Relaxed crystal structures

Mg2RuZn (Fm-3m), relaxed in r2SCAN:
{"group": "Fm-3m", "cell": {"a": 6.282}, "sites": [["Mg", "8c", 0.25, 0.25, 0.25], ["Ru", "4a", 0, 0, 0], ["Zn", "4b", 0.5, 0.5, 0.5]]}

Mg2RuZn (F-43m), relaxed in r2SCAN:
{"group": "F-43m", "cell": {"a": 6.286}, "sites": [["Ru", "4a", 0, 0, 0], ["Mg", "4b", 0.5, 0.5, 0.5], ["Mg", "4c", 0.25, 0.25, 0.25], ["Zn", "4d", 0.75, 0.75, 0.75]]}

MgRuCuGa (F-43m), relaxed in r2SCAN:
{"group": "F-43m", "cell": {"a": 6.039}, "sites": [["Ru", "4a", 0, 0, 0], ["Cu", "4b", 0.5, 0.5, 0.5], ["Mg", "4c", 0.25, 0.25, 0.25], ["Ga", "4d", 0.75, 0.75, 0.75]]}

RuPdGa2 (Fm-3m), relaxed in r2SCAN:
{"group": "Fm-3m", "cell": {"a": 6.055}, "sites": [["Ga", "8c", 0.25, 0.25, 0.25], ["Ru", "4a", 0, 0, 0], ["Pd", "4b", 0.5, 0.5, 0.5]]}

MgNiRuGe (F-43m), relaxed in r2SCAN:
{"group": "F-43m", "cell": {"a": 5.946}, "sites": [["Ru", "4a", 0, 0, 0], ["Ni", "4b", 0.5, 0.5, 0.5], ["Mg", "4c", 0.25, 0.25, 0.25], ["Ge", "4d", 0.75, 0.75, 0.75]]}

ScMgRuCu (F-43m), relaxed in r2SCAN:
{"group": "F-43m", "cell": {"a": 6.31}, "sites": [["Ru", "4a", 0, 0, 0], ["Cu", "4b", 0.5, 0.5, 0.5], ["Mg", "4c", 0.25, 0.25, 0.25], ["Sc", "4d", 0.75, 0.75, 0.75]]}

MgMn2Ru (F-43m), relaxed in r2SCAN:
{"group": "F-43m", "cell": {"a": 6.191}, "sites": [["Ru", "4a", 0, 0, 0], ["Mn", "4b", 0.5, 0.5, 0.5], ["Mn", "4c", 0.25, 0.25, 0.25], ["Mg", "4d", 0.75, 0.75, 0.75]]}

Mn2RuBe (F-43m), relaxed in r2SCAN:
{"group": "F-43m", "cell": {"a": 5.795}, "sites": [["Ru", "4a", 0, 0, 0], ["Mn", "4b", 0.5, 0.5, 0.5], ["Mn", "4c", 0.25, 0.25, 0.25], ["Be", "4d", 0.75, 0.75, 0.75]]}

Cr2RuGe (F-43m), relaxed in r2SCAN:
{"group": "F-43m", "cell": {"a": 6.005}, "sites": [["Ru", "4a", 0, 0, 0], ["Cr", "4b", 0.5, 0.5, 0.5], ["Cr", "4c", 0.25, 0.25, 0.25], ["Ge", "4d", 0.75, 0.75, 0.75]]}

TiMnRuSb (F-43m), relaxed in r2SCAN:
{"group": "F-43m", "cell": {"a": 6.143}, "sites": [["Ru", "4a", 0, 0, 0], ["Mn", "4b", 0.5, 0.5, 0.5], ["Ti", "4c", 0.25, 0.25, 0.25], ["Sb", "4d", 0.75, 0.75, 0.75]]}
